Relaxed structures from a DFT study of the bcc W(110) / 3.5 F atoms per nm² / bcc W(110) junction

They can include metastable forms and reference structures, such as a clean host or a free molecule. Learned potentials proposed many of the starting structures, and made any amorphous part.

The stack (F2W79), relaxed in r2SCAN under constraints:
81
Lattice="7.7624 0 0 2.5875 7.3185 0 0 0 34" pbc="T T F"
W 3.881 0 6.5
W 1.294 0.915 6.5
W 6.469 1.83 6.5
W 3.881 2.744 6.5
W 1.294 3.659 6.5
W 6.469 4.574 6.5
W 3.881 5.489 6.5
W 9.056 6.404 6.5
W 0 0 8.741
W 5.175 0.915 8.741
W 2.587 1.83 8.741
W 7.762 2.744 8.741
W 5.175 3.659 8.741
W 2.587 4.574 8.741
W 7.762 5.489 8.741
W 5.175 6.404 8.741
W 3.871 0.006 10.98
W 1.278 0.905 11.001
W 6.465 1.84 10.981
W 3.88 2.744 10.981
W 1.295 3.649 10.98
W 6.482 4.585 11.001
W 3.889 5.484 10.98
W 9.055 6.404 10.988
W 5.16 0.933 13.207
W 2.582 1.828 13.219
W 7.76 2.745 13.247
W 5.175 3.662 13.219
W 2.598 4.556 13.207
W 7.777 5.5 13.17
W 5.173 6.404 13.249
W 10.33 7.308 13.169
W 3.871 0.077 15.489
W 1.362 0.969 15.49
W 6.392 1.861 15.489
W 3.877 2.745 15.489
W 1.362 3.63 15.489
W 6.392 4.521 15.49
W 3.883 5.413 15.488
F 8.132 5.757 15.553
F 9.974 7.049 15.552
W 7.757 2.745 17.727
W 5.169 6.404 17.725
W 5.15 0.943 17.772
W 2.574 1.825 17.757
W 5.177 3.666 17.757
W 2.601 4.548 17.772
W 7.784 5.509 17.796
W 10.317 7.301 17.796
W 3.867 0.005 19.998
W 1.275 0.908 19.983
W 6.461 1.84 19.997
W 3.874 2.746 19.997
W 9.049 3.652 19.997
W 6.473 4.584 19.983
W 3.881 5.487 19.998
W 9.049 6.405 19.989
W 7.753 0.001 22.232
W 5.168 0.915 22.234
W 2.58 1.833 22.234
W 7.754 2.746 22.231
W 5.165 3.66 22.234
W 2.577 4.577 22.234
W 7.754 5.491 22.232
W 5.166 6.405 22.232
W 3.871 0.002 24.478
W 1.284 0.917 24.478
W 6.458 1.832 24.478
W 3.871 2.747 24.478
W 9.046 3.662 24.478
W 6.458 4.576 24.478
W 3.871 5.491 24.478
W 9.046 6.406 24.478
W 7.752 0.002 26.719
W 5.165 0.917 26.719
W 2.577 1.832 26.719
W 7.752 2.747 26.719
W 5.165 3.662 26.719
W 2.577 4.576 26.719
W 7.752 5.491 26.719
W 5.165 6.406 26.719

The stack (F2W79), relaxed in r2SCAN under constraints:
81
Lattice="7.7624 0 0 2.5875 7.3185 0 0 0 34" pbc="T T F"
W 3.881 0 6.5
W 1.294 0.915 6.5
W 6.469 1.83 6.5
W 3.881 2.744 6.5
W 1.294 3.659 6.5
W 6.469 4.574 6.5
W 3.881 5.489 6.5
W 9.056 6.404 6.5
W 0 0 8.741
W 5.175 0.915 8.741
W 2.587 1.83 8.741
W 7.762 2.744 8.741
W 5.175 3.659 8.741
W 2.587 4.574 8.741
W 7.762 5.489 8.741
W 5.175 6.404 8.741
W 3.876 0.009 10.98
W 1.29 0.914 10.98
W 6.467 1.819 10.98
W 3.892 2.754 11
W 1.299 3.653 10.979
W 6.465 4.573 10.988
W 3.87 5.493 10.98
W 9.039 6.392 10.999
W 5.168 0.913 13.245
W 2.584 1.83 13.218
W 7.769 2.724 13.206
W 5.188 3.67 13.171
W 2.581 4.572 13.247
W 7.74 5.477 13.167
W 5.156 6.421 13.205
W 10.34 7.314 13.217
W 3.797 0.026 15.486
W 1.281 0.91 15.487
W 6.529 1.794 15.487
W 3.796 2.687 15.488
W 1.288 3.579 15.486
F 5.534 3.926 15.537
W 3.863 5.561 15.487
W 9.116 6.452 15.487
F 7.374 5.218 15.561
W 5.157 0.908 17.724
W 2.57 4.568 17.722
W 2.578 1.829 17.754
W 7.763 2.711 17.768
W 5.183 3.671 17.793
W 7.716 5.463 17.792
W 5.138 6.424 17.769
W 10.324 7.306 17.754
W 3.86 0.001 19.993
W 1.273 0.907 19.993
W 6.448 1.813 19.993
W 3.872 2.745 19.978
W 9.042 3.648 19.994
W 6.448 4.566 19.984
W 3.852 5.485 19.994
W 9.024 6.388 19.979
W 5.151 0.906 22.226
W 2.562 1.819 22.229
W 7.737 2.737 22.229
W 5.151 3.651 22.227
W 2.563 4.565 22.227
W 7.738 5.479 22.227
W 5.152 6.393 22.229
W 10.327 7.311 22.229
W 1.266 0.905 24.472
W 6.441 1.82 24.472
W 3.854 2.734 24.472
W 9.029 3.649 24.472
W 6.441 4.564 24.472
W 3.854 5.479 24.472
W 9.029 6.394 24.472
W 6.441 7.308 24.472
W 5.148 0.905 26.713
W 2.56 1.82 26.713
W 7.735 2.734 26.713
W 5.148 3.649 26.713
W 2.56 4.564 26.713
W 7.735 5.479 26.713
W 5.148 6.394 26.713
W 10.323 7.308 26.713

The stack (F2W79), relaxed in r2SCAN under constraints:
81
Lattice="7.7624 0 0 2.5875 7.3185 0 0 0 34" pbc="T T F"
W 3.881 0 6.5
W 1.294 0.915 6.5
W 6.469 1.83 6.5
W 3.881 2.744 6.5
W 1.294 3.659 6.5
W 6.469 4.574 6.5
W 3.881 5.489 6.5
W 9.056 6.404 6.5
W 0 0 8.741
W 5.175 0.915 8.741
W 2.587 1.83 8.741
W 7.762 2.744 8.741
W 5.175 3.659 8.741
W 2.587 4.574 8.741
W 7.762 5.489 8.741
W 5.175 6.404 8.741
W 1.29 0.919 10.972
W 6.47 1.82 10.976
W 3.89 2.742 11.002
W 1.304 3.656 10.977
W 6.473 4.567 10.997
W 3.885 5.49 10.987
W 9.055 6.394 11.001
W 6.467 7.316 10.987
W 0.017 0 13.221
W 5.176 0.901 13.247
W 2.582 1.814 13.221
W 7.775 2.727 13.195
W 5.166 3.583 13.22
W 2.601 4.57 13.248
W 7.838 5.472 13.22
W 5.147 6.445 13.169
F 5.996 5.238 14.701
W 6.447 1.831 15.422
W 1.301 3.682 15.424
W 3.892 0.024 15.545
W 1.286 0.926 15.484
W 3.828 2.725 15.482
W 3.856 5.487 15.545
W 9.091 6.448 15.483
F 6.904 3.945 16.27
W 7.752 0.039 17.739
W 5.16 0.952 17.712
W 2.557 1.854 17.74
W 5.085 3.703 17.735
W 2.559 4.601 17.712
W 7.754 5.59 17.737
W 7.775 2.729 17.787
W 5.147 6.447 17.766
W 3.864 0.035 19.987
W 1.281 0.935 19.992
W 6.456 1.857 19.976
W 3.869 2.778 19.964
W 9.037 3.681 19.978
W 6.448 4.606 19.964
W 3.856 5.518 19.986
W 9.03 6.428 19.963
W 7.747 0.025 22.22
W 5.16 0.94 22.215
W 2.573 1.854 22.22
W 7.747 2.769 22.219
W 5.163 3.685 22.213
W 2.572 4.599 22.215
W 7.745 5.511 22.214
W 5.161 6.426 22.22
W 3.866 0.025 24.461
W 1.279 0.939 24.461
W 6.454 1.854 24.461
W 3.866 2.769 24.461
W 9.041 3.684 24.461
W 6.454 4.599 24.461
W 3.866 5.513 24.461
W 9.041 6.428 24.461
W 7.747 0.025 26.702
W 5.16 0.939 26.702
W 2.572 1.854 26.702
W 7.747 2.769 26.702
W 5.16 3.684 26.702
W 2.572 4.599 26.702
W 7.747 5.513 26.702
W 5.16 6.428 26.702

The stack (F2W79), relaxed in r2SCAN under constraints:
81
Lattice="7.7624 0 0 2.5875 7.3185 0 0 0 34" pbc="T T F"
W 3.881 0 6.5
W 1.294 0.915 6.5
W 6.469 1.83 6.5
W 3.881 2.744 6.5
W 1.294 3.659 6.5
W 6.469 4.574 6.5
W 3.881 5.489 6.5
W 9.056 6.404 6.5
W 0 0 8.741
W 5.175 0.915 8.741
W 2.587 1.83 8.741
W 7.762 2.744 8.741
W 5.175 3.659 8.741
W 2.587 4.574 8.741
W 7.762 5.489 8.741
W 5.175 6.404 8.741
W 3.877 0 10.979
W 1.289 0.912 10.999
W 6.47 1.835 10.979
W 3.882 2.744 10.983
W 1.293 3.655 10.979
W 6.474 4.578 10.999
W 3.886 5.489 10.98
W 9.056 6.404 10.983
W 5.178 0.912 13.189
W 2.592 1.833 13.221
W 7.763 2.745 13.232
W 5.172 3.657 13.221
W 2.586 4.577 13.189
W 7.77 5.493 13.236
W 5.176 6.404 13.233
W 10.344 7.315 13.236
W 6.521 1.853 15.437
W 9.005 3.638 15.437
W 3.922 5.531 15.437
W 6.43 7.278 15.437
W 1.316 0.932 15.466
W 3.882 2.745 15.47
W 6.448 4.559 15.466
F 9.668 5.544 16.086
F 8.448 7.266 16.087
W 2.609 1.845 17.736
W 7.763 2.745 17.728
W 5.155 3.646 17.736
W 5.175 6.405 17.726
W 0.093 0.067 17.818
W 5.145 0.96 17.805
W 2.618 4.531 17.805
W 7.67 5.424 17.819
W 3.879 0.014 20.002
W 1.29 0.912 19.985
W 6.459 1.838 20.001
W 3.882 2.746 20.02
W 1.305 3.653 20.001
W 6.475 4.579 19.985
W 3.886 5.477 20.002
W 9.057 6.405 19.988
W 0.001 0.002 22.235
W 5.178 0.914 22.243
W 2.59 1.832 22.248
W 7.764 2.746 22.237
W 5.175 3.66 22.248
W 2.587 4.578 22.243
W 7.764 5.491 22.235
W 5.176 6.405 22.238
W 3.883 0.003 24.486
W 1.295 0.917 24.486
W 6.47 1.832 24.486
W 3.883 2.747 24.486
W 1.295 3.662 24.486
W 6.47 4.577 24.486
W 3.883 5.492 24.486
W 9.058 6.406 24.486
W 0.001 0.003 26.727
W 5.176 0.917 26.727
W 2.589 1.832 26.727
W 7.764 2.747 26.727
W 5.176 3.662 26.727
W 2.589 4.577 26.727
W 7.764 5.491 26.727
W 5.176 6.406 26.727

The stack (F2W78), relaxed in r2SCAN under constraints:
80
Lattice="7.7624 0 0 2.5875 7.3185 0 0 0 34" pbc="T T F"
W 3.881 0 6.5
W 1.294 0.915 6.5
W 6.469 1.83 6.5
W 3.881 2.744 6.5
W 1.294 3.659 6.5
W 6.469 4.574 6.5
W 3.881 5.489 6.5
W 9.056 6.404 6.5
W 0 0 8.741
W 5.175 0.915 8.741
W 2.587 1.83 8.741
W 7.762 2.744 8.741
W 5.175 3.659 8.741
W 2.587 4.574 8.741
W 7.762 5.489 8.741
W 5.175 6.404 8.741
W 3.879 0 10.977
W 1.298 0.915 10.991
W 6.472 1.837 10.987
W 3.877 2.74 10.986
W 9.051 3.662 10.991
W 6.47 4.577 10.977
W 3.871 5.481 10.984
W 9.065 6.414 10.984
W 0.014 0.011 13.23
W 5.165 0.91 13.213
W 2.581 1.821 13.19
W 7.767 2.757 13.19
W 5.183 3.668 13.213
W 2.572 4.567 13.229
W 7.78 5.516 13.203
W 5.155 6.381 13.203
F 2.211 1.59 15.44
W 6.374 1.776 15.443
W 3.97 2.802 15.442
F 8.133 2.989 15.441
W 6.527 4.641 15.442
W 3.858 5.499 15.442
W 9.074 6.398 15.442
W 6.405 7.255 15.442
W 0.009 0.012 17.648
W 2.568 4.566 17.648
W 5.162 0.91 17.664
W 2.575 1.823 17.685
W 7.765 2.755 17.686
W 5.177 3.667 17.664
W 7.777 5.513 17.674
W 5.15 6.384 17.674
W 3.872 0 19.905
W 1.291 0.914 19.89
W 6.465 1.838 19.897
W 3.87 2.739 19.897
W 9.044 3.663 19.89
W 6.463 4.577 19.905
W 3.865 5.481 19.898
W 9.058 6.415 19.899
W 7.751 0.001 22.133
W 5.165 0.916 22.136
W 2.574 1.831 22.135
W 7.756 2.746 22.135
W 5.165 3.66 22.136
W 2.579 4.575 22.133
W 7.752 5.488 22.138
W 5.165 6.407 22.137
W 3.868 0.001 24.38
W 1.281 0.916 24.38
W 6.456 1.831 24.38
W 3.868 2.745 24.38
W 9.043 3.66 24.38
W 6.456 4.575 24.38
W 3.868 5.49 24.38
W 9.043 6.405 24.38
W 7.749 0.001 26.621
W 5.162 0.916 26.621
W 2.574 1.831 26.621
W 7.749 2.745 26.621
W 5.162 3.66 26.621
W 2.574 4.575 26.621
W 7.749 5.49 26.621
W 5.162 6.405 26.621

The stack (F2W78), relaxed in r2SCAN under constraints:
80
Lattice="7.7624 0 0 2.5875 7.3185 0 0 0 34" pbc="T T F"
W 3.881 0 6.5
W 1.294 0.915 6.5
W 6.469 1.83 6.5
W 3.881 2.744 6.5
W 1.294 3.659 6.5
W 6.469 4.574 6.5
W 3.881 5.489 6.5
W 9.056 6.404 6.5
W 0 0 8.741
W 5.175 0.915 8.741
W 2.587 1.83 8.741
W 7.762 2.744 8.741
W 5.175 3.659 8.741
W 2.587 4.574 8.741
W 7.762 5.489 8.741
W 5.175 6.404 8.741
W 1.291 0.908 10.998
W 6.469 1.827 10.987
W 3.879 2.746 10.97
W 1.295 3.654 10.98
W 6.476 4.574 10.998
W 3.887 5.486 10.98
W 9.06 6.399 10.997
W 6.472 7.317 10.988
W 5.153 0.95 13.176
W 2.599 1.828 13.212
W 7.769 2.743 13.248
W 5.173 3.649 13.211
W 2.602 4.554 13.201
W 7.757 5.426 13.229
W 5.176 6.399 13.249
W 2.65 7.306 13.226
F 8.633 6.978 14.704
W 9.055 3.671 15.442
W 3.87 5.496 15.441
W 3.865 0.001 15.498
W 1.322 0.961 15.466
W 6.474 1.847 15.497
W 3.877 2.75 15.464
W 6.415 4.559 15.466
F 9.678 5.524 16.559
W 7.738 0.045 17.679
W 5.144 0.961 17.708
W 2.573 1.911 17.678
W 7.734 2.761 17.676
W 5.104 3.701 17.678
W 7.727 5.527 17.677
W 5.17 6.436 17.676
W 3.848 0.045 19.912
W 1.255 0.954 19.878
W 6.439 1.877 19.913
W 3.84 2.804 19.893
W 9.04 3.708 19.879
W 6.447 4.624 19.877
W 3.841 5.522 19.879
W 9.035 6.435 19.91
W 7.734 0.044 22.132
W 5.144 0.96 22.134
W 2.56 1.869 22.135
W 7.74 2.794 22.115
W 5.149 3.701 22.134
W 2.56 4.615 22.128
W 7.733 5.533 22.131
W 5.138 6.443 22.116
W 3.853 0.043 24.372
W 1.265 0.958 24.372
W 6.44 1.873 24.372
W 3.853 2.787 24.372
W 9.028 3.702 24.372
W 6.44 4.617 24.372
W 3.853 5.532 24.372
W 9.028 6.447 24.372
W 7.734 0.043 26.613
W 5.147 0.958 26.613
W 2.559 1.873 26.613
W 7.734 2.787 26.613
W 5.147 3.702 26.613
W 2.559 4.617 26.613
W 7.734 5.532 26.613
W 5.147 6.447 26.613

The stack (F2W78), relaxed in r2SCAN under constraints:
80
Lattice="7.7624 0 0 2.5875 7.3185 0 0 0 34" pbc="T T F"
W 3.881 0 6.5
W 1.294 0.915 6.5
W 6.469 1.83 6.5
W 3.881 2.744 6.5
W 1.294 3.659 6.5
W 6.469 4.574 6.5
W 3.881 5.489 6.5
W 9.056 6.404 6.5
W 0 0 8.741
W 5.175 0.915 8.741
W 2.587 1.83 8.741
W 7.762 2.744 8.741
W 5.175 3.659 8.741
W 2.587 4.574 8.741
W 7.762 5.489 8.741
W 5.175 6.404 8.741
W 1.289 0.912 10.993
W 6.456 1.826 10.983
W 3.87 2.742 10.985
W 9.054 3.664 10.977
W 6.454 4.574 10.984
W 3.884 5.485 10.992
W 9.062 6.399 10.976
W 6.467 7.314 10.997
W 5.218 0.925 13.208
W 2.56 1.851 13.197
W 7.769 2.767 13.203
W 5.177 3.659 13.211
W 2.577 4.562 13.213
W 7.757 5.497 13.235
W 5.202 6.385 13.24
W 2.589 7.313 13.169
F 2.792 0.527 14.861
F 0.393 0.339 15.371
W 6.468 1.862 15.445
W 8.965 6.297 15.447
W 3.874 2.714 15.462
W 9.021 3.613 15.457
W 6.429 4.587 15.459
W 3.87 5.377 15.482
W 5.143 0.889 17.636
W 2.56 1.798 17.697
W 7.752 2.729 17.688
W 5.158 3.618 17.683
W 2.555 4.542 17.686
W 7.727 5.481 17.663
W 5.166 6.37 17.696
W 2.595 7.292 17.711
W 1.257 0.885 19.915
W 6.428 1.796 19.91
W 3.845 2.704 19.902
W 9.024 3.638 19.919
W 6.44 4.537 19.919
W 3.861 5.455 19.906
W 9.037 6.378 19.909
W 6.447 7.282 19.913
W 5.143 0.883 22.146
W 5.144 3.629 22.148
W 2.558 4.544 22.149
W 10.321 7.288 22.147
W 2.557 1.8 22.15
W 7.731 2.713 22.155
W 7.732 5.457 22.155
W 5.146 6.374 22.151
W 1.26 0.883 24.394
W 6.434 1.798 24.394
W 3.847 2.713 24.394
W 9.022 3.627 24.394
W 6.434 4.542 24.394
W 3.847 5.457 24.394
W 9.022 6.372 24.394
W 6.434 7.287 24.394
W 5.141 0.883 26.635
W 2.553 1.798 26.635
W 7.728 2.713 26.635
W 5.141 3.627 26.635
W 2.553 4.542 26.635
W 7.728 5.457 26.635
W 5.141 6.372 26.635
W 10.316 7.287 26.635

The stack (F2W78), relaxed in r2SCAN under constraints:
80
Lattice="7.7624 0 0 2.5875 7.3185 0 0 0 34" pbc="T T F"
W 3.881 0 6.5
W 1.294 0.915 6.5
W 6.469 1.83 6.5
W 3.881 2.744 6.5
W 1.294 3.659 6.5
W 6.469 4.574 6.5
W 3.881 5.489 6.5
W 9.056 6.404 6.5
W 0 0 8.741
W 5.175 0.915 8.741
W 2.587 1.83 8.741
W 7.762 2.744 8.741
W 5.175 3.659 8.741
W 2.587 4.574 8.741
W 7.762 5.489 8.741
W 5.175 6.404 8.741
W 3.882 0.002 10.988
W 1.295 0.915 10.986
W 6.469 1.83 10.99
W 3.882 2.744 10.988
W 9.055 3.661 10.978
W 6.467 4.576 10.987
W 3.879 5.489 10.986
W 9.055 6.406 10.987
W 7.755 0.003 13.229
W 5.162 0.917 13.247
W 2.581 1.847 13.206
W 7.759 2.746 13.228
W 5.178 3.663 13.221
W 2.6 4.58 13.223
W 7.772 5.487 13.215
W 5.183 6.415 13.233
W 3.804 0.007 15.383
W 1.306 3.676 15.449
W 9.087 6.371 15.423
W 1.283 0.915 15.466
W 6.462 1.891 15.484
W 3.886 2.765 15.467
W 6.465 4.575 15.462
W 3.902 5.501 15.487
F 5.887 0.377 17.045
W 2.622 1.824 17.671
W 7.823 2.796 17.703
W 5.205 3.671 17.681
W 2.62 4.591 17.692
W 7.743 5.448 17.743
F 6.332 7.231 17.69
W 2.697 7.315 17.722
W 1.335 0.901 19.91
W 6.511 1.809 19.887
W 3.943 2.737 19.897
W 1.352 3.653 19.927
W 6.503 4.559 19.916
W 3.939 5.493 19.887
W 6.52 7.304 19.93
W 9.105 6.394 19.95
W 5.214 0.903 22.133
W 7.807 2.732 22.134
W 5.221 3.65 22.146
W 2.648 4.567 22.139
W 5.234 6.402 22.127
W 2.64 7.312 22.149
W 2.636 1.83 22.15
W 7.815 5.474 22.154
W 1.344 0.907 24.385
W 6.519 1.822 24.385
W 3.931 2.737 24.385
W 1.344 3.651 24.385
W 6.519 4.566 24.385
W 3.931 5.481 24.385
W 9.106 6.396 24.385
W 6.519 7.311 24.385
W 5.225 0.907 26.626
W 2.638 1.822 26.626
W 7.813 2.737 26.626
W 5.225 3.651 26.626
W 2.638 4.566 26.626
W 7.813 5.481 26.626
W 5.225 6.396 26.626
W 2.638 7.311 26.626

One of the parted halves (F2W39), relaxed in r2SCAN with the first 16 atoms held:
41
Lattice="7.7624 0 0 2.5875 7.3185 0 0 0 34" pbc="T T F"
W 3.881 0 6.5
W 1.294 0.915 6.5
W 6.469 1.83 6.5
W 3.881 2.744 6.5
W 1.294 3.659 6.5
W 6.469 4.574 6.5
W 3.881 5.489 6.5
W 9.056 6.404 6.5
W 0 0 8.741
W 5.175 0.915 8.741
W 2.587 1.83 8.741
W 7.762 2.744 8.741
W 5.175 3.659 8.741
W 2.587 4.574 8.741
W 7.762 5.489 8.741
W 5.175 6.404 8.741
W 1.291 0.918 10.98
W 6.466 1.829 10.971
W 3.885 2.749 10.996
W 1.295 3.662 10.972
W 6.469 4.573 10.988
W 3.883 5.49 10.983
W 9.05 6.402 10.996
W 6.467 7.318 10.982
W 2.586 1.819 13.19
W 7.749 2.762 13.211
W 5.165 3.646 13.248
W 7.776 5.493 13.25
W 5.195 6.376 13.249
W 2.598 7.318 13.191
W 5.167 0.914 13.252
W 2.59 4.582 13.251
W 1.32 0.877 15.344
W 6.547 1.806 15.319
W 1.284 3.579 15.314
W 3.867 0.084 15.395
W 3.867 2.706 15.417
W 3.805 5.53 15.393
W 9.095 6.407 15.42
F 4.511 4.176 16.802
F 7.495 6.284 16.806

One of the parted halves (F2W31), relaxed in r2SCAN with the first 16 atoms held:
33
Lattice="7.7624 0 0 2.5875 7.3185 0 0 0 34" pbc="T T F"
W 3.881 0 6.5
W 1.294 0.915 6.5
W 6.469 1.83 6.5
W 3.881 2.744 6.5
W 1.294 3.659 6.5
W 6.469 4.574 6.5
W 3.881 5.489 6.5
W 9.056 6.404 6.5
W 0 0 8.741
W 5.175 0.915 8.741
W 2.587 1.83 8.741
W 7.762 2.744 8.741
W 5.175 3.659 8.741
W 2.587 4.574 8.741
W 7.762 5.489 8.741
W 5.175 6.404 8.741
W 1.305 0.913 10.956
W 6.462 1.826 11.009
W 3.882 2.733 10.956
W 9.045 3.675 10.978
W 6.461 4.556 11.014
W 3.887 5.494 11.009
W 9.074 6.407 11.016
W 6.49 7.29 11.01
W 2.612 1.796 13.104
W 7.843 2.73 13.093
W 2.567 4.494 13.089
W 5.172 0.99 13.156
W 5.169 3.608 13.163
W 5.104 6.433 13.154
W 2.638 7.309 13.164
F 5.779 5.092 14.572
F 8.799 7.223 14.574

One of the parted halves (W48), relaxed in r2SCAN with the first 16 atoms held:
48
Lattice="7.7624 0 0 2.5875 7.3185 0 0 0 34" pbc="T T F"
W 3.866 0.025 24.461
W 1.279 0.939 24.461
W 6.454 1.854 24.461
W 3.866 2.769 24.461
W 9.041 3.684 24.461
W 6.454 4.599 24.461
W 3.866 5.513 24.461
W 9.041 6.428 24.461
W 7.747 0.025 26.702
W 5.16 0.939 26.702
W 2.572 1.854 26.702
W 7.747 2.769 26.702
W 5.16 3.684 26.702
W 2.572 4.599 26.702
W 7.747 5.513 26.702
W 5.16 6.428 26.702
W 3.865 0.025 15.572
W 1.278 0.94 15.572
W 6.453 1.854 15.572
W 3.865 2.769 15.572
W 9.04 3.684 15.572
W 6.453 4.599 15.572
W 3.866 5.514 15.572
W 9.04 6.428 15.572
W 7.746 0.025 17.728
W 5.159 0.94 17.728
W 2.572 1.854 17.728
W 7.747 2.769 17.728
W 5.159 3.684 17.728
W 2.572 4.599 17.728
W 7.746 5.514 17.728
W 5.159 6.429 17.728
W 3.866 0.025 19.979
W 1.278 0.939 19.98
W 6.453 1.854 19.979
W 3.865 2.769 19.979
W 9.041 3.684 19.979
W 6.453 4.599 19.979
W 3.866 5.514 19.979
W 9.04 6.428 19.979
W 7.747 0.025 22.218
W 5.16 0.94 22.218
W 2.572 1.854 22.218
W 7.747 2.769 22.218
W 5.159 3.684 22.218
W 2.572 4.599 22.218
W 7.747 5.513 22.218
W 5.16 6.428 22.218

One of the parted halves (F2W47), relaxed in r2SCAN with the first 16 atoms held:
49
Lattice="7.7624 0 0 2.5875 7.3185 0 0 0 34" pbc="T T F"
W 3.866 0.025 24.461
W 1.279 0.939 24.461
W 6.454 1.854 24.461
W 3.866 2.769 24.461
W 9.041 3.684 24.461
W 6.454 4.599 24.461
W 3.866 5.513 24.461
W 9.041 6.428 24.461
W 7.747 0.025 26.702
W 5.16 0.939 26.702
W 2.572 1.854 26.702
W 7.747 2.769 26.702
W 5.16 3.684 26.702
W 2.572 4.599 26.702
W 7.747 5.513 26.702
W 5.16 6.428 26.702
F 5.423 2.882 14.153
F 8.425 5 14.153
W 3.787 0.041 15.637
W 1.255 0.978 15.62
W 6.461 1.78 15.569
W 3.821 2.778 15.552
W 1.352 3.656 15.57
W 3.882 5.593 15.642
W 9.051 6.478 15.553
W 5.165 0.945 17.709
W 7.726 2.801 17.71
W 5.145 3.686 17.705
W 2.569 4.597 17.71
W 7.755 5.533 17.707
W 5.173 6.415 17.747
W 7.749 0.04 17.766
W 2.562 1.859 17.766
W 3.868 0.028 19.991
W 1.281 0.941 19.986
W 6.456 1.859 19.978
W 3.873 2.775 19.97
W 9.038 3.685 19.977
W 6.453 4.603 19.973
W 3.865 5.514 19.99
W 9.036 6.426 19.969
W 7.746 0.027 22.22
W 5.161 0.941 22.213
W 2.572 1.857 22.221
W 7.747 2.772 22.217
W 5.163 3.685 22.216
W 2.572 4.599 22.213
W 7.747 5.512 22.215
W 5.16 6.43 22.22

One of the parted halves (F2W39), relaxed in r2SCAN with the first 16 atoms held:
41
Lattice="7.7624 0 0 2.5875 7.3185 0 0 0 34" pbc="T T F"
W 3.881 0 6.5
W 1.294 0.915 6.5
W 6.469 1.83 6.5
W 3.881 2.744 6.5
W 1.294 3.659 6.5
W 6.469 4.574 6.5
W 3.881 5.489 6.5
W 9.056 6.404 6.5
W 0 0 8.741
W 5.175 0.915 8.741
W 2.587 1.83 8.741
W 7.762 2.744 8.741
W 5.175 3.659 8.741
W 2.587 4.574 8.741
W 7.762 5.489 8.741
W 5.175 6.404 8.741
W 1.292 0.918 10.98
W 6.466 1.829 10.971
W 3.885 2.749 10.995
W 1.295 3.662 10.972
W 6.47 4.573 10.988
W 3.884 5.49 10.983
W 9.051 6.402 10.995
W 6.468 7.318 10.982
W 0.012 -0.001 13.191
W 2.588 1.819 13.191
W 7.75 2.762 13.211
W 5.167 3.646 13.248
W 7.778 5.493 13.249
W 5.196 6.377 13.249
W 5.168 0.914 13.252
W 2.592 4.582 13.251
W 1.321 0.877 15.344
W 6.549 1.803 15.319
W 1.285 3.579 15.314
W 3.868 0.082 15.394
W 3.868 2.704 15.416
W 3.807 5.53 15.393
W 9.097 6.406 15.419
F 4.511 4.178 16.802
F 7.493 6.277 16.801

One of the parted halves (W40), relaxed in r2SCAN with the first 16 atoms held:
40
Lattice="7.7624 0 0 2.5875 7.3185 0 0 0 34" pbc="T T F"
W 3.866 0.025 24.461
W 1.279 0.939 24.461
W 6.454 1.854 24.461
W 3.866 2.769 24.461
W 9.041 3.684 24.461
W 6.454 4.599 24.461
W 3.866 5.513 24.461
W 9.041 6.428 24.461
W 7.747 0.025 26.702
W 5.16 0.939 26.702
W 2.572 1.854 26.702
W 7.747 2.769 26.702
W 5.16 3.684 26.702
W 2.572 4.599 26.702
W 7.747 5.513 26.702
W 5.16 6.428 26.702
W 7.747 0.025 17.81
W 5.16 0.939 17.81
W 2.572 1.854 17.811
W 7.747 2.769 17.81
W 5.16 3.684 17.81
W 2.572 4.598 17.81
W 7.747 5.513 17.811
W 5.16 6.428 17.81
W 3.866 0.024 19.971
W 1.278 0.939 19.97
W 6.453 1.854 19.97
W 3.866 2.769 19.971
W 9.041 3.684 19.971
W 6.453 4.599 19.97
W 3.866 5.514 19.97
W 9.041 6.428 19.971
W 7.747 0.025 22.218
W 5.16 0.939 22.218
W 2.572 1.854 22.218
W 7.747 2.769 22.218
W 5.16 3.684 22.218
W 2.572 4.599 22.218
W 7.747 5.513 22.218
W 5.16 6.428 22.218

One of the parted halves (F2W47), relaxed in r2SCAN with the first 16 atoms held:
49
Lattice="7.7624 0 0 2.5875 7.3185 0 0 0 34" pbc="T T F"
W 3.866 0.025 24.461
W 1.279 0.939 24.461
W 6.454 1.854 24.461
W 3.866 2.769 24.461
W 9.041 3.684 24.461
W 6.454 4.599 24.461
W 3.866 5.513 24.461
W 9.041 6.428 24.461
W 7.747 0.025 26.702
W 5.16 0.939 26.702
W 2.572 1.854 26.702
W 7.747 2.769 26.702
W 5.16 3.684 26.702
W 2.572 4.599 26.702
W 7.747 5.513 26.702
W 5.16 6.428 26.702
F 4.485 4.2 14.152
F 7.484 6.316 14.152
W 3.861 0.098 15.569
W 1.304 0.9 15.62
W 6.535 1.837 15.637
W 3.858 2.718 15.554
W 9.027 3.604 15.642
W 3.795 5.541 15.57
W 9.088 6.42 15.552
W 5.156 0.934 17.709
W 7.736 2.782 17.747
W 5.154 3.665 17.707
W 2.578 4.6 17.71
W 7.764 5.512 17.706
W 5.183 6.397 17.71
W 7.76 0.02 17.766
W 2.572 1.84 17.767
W 3.865 0.02 19.978
W 1.278 0.939 19.986
W 6.453 1.851 19.991
W 3.873 2.771 19.969
W 9.044 3.683 19.99
W 6.456 4.595 19.974
W 3.871 5.513 19.978
W 9.036 6.423 19.97
W 7.749 0.022 22.221
W 5.159 0.938 22.213
W 2.574 1.852 22.221
W 7.748 2.768 22.22
W 5.161 3.686 22.215
W 2.574 4.599 22.213
W 7.745 5.512 22.216
W 5.161 6.426 22.217
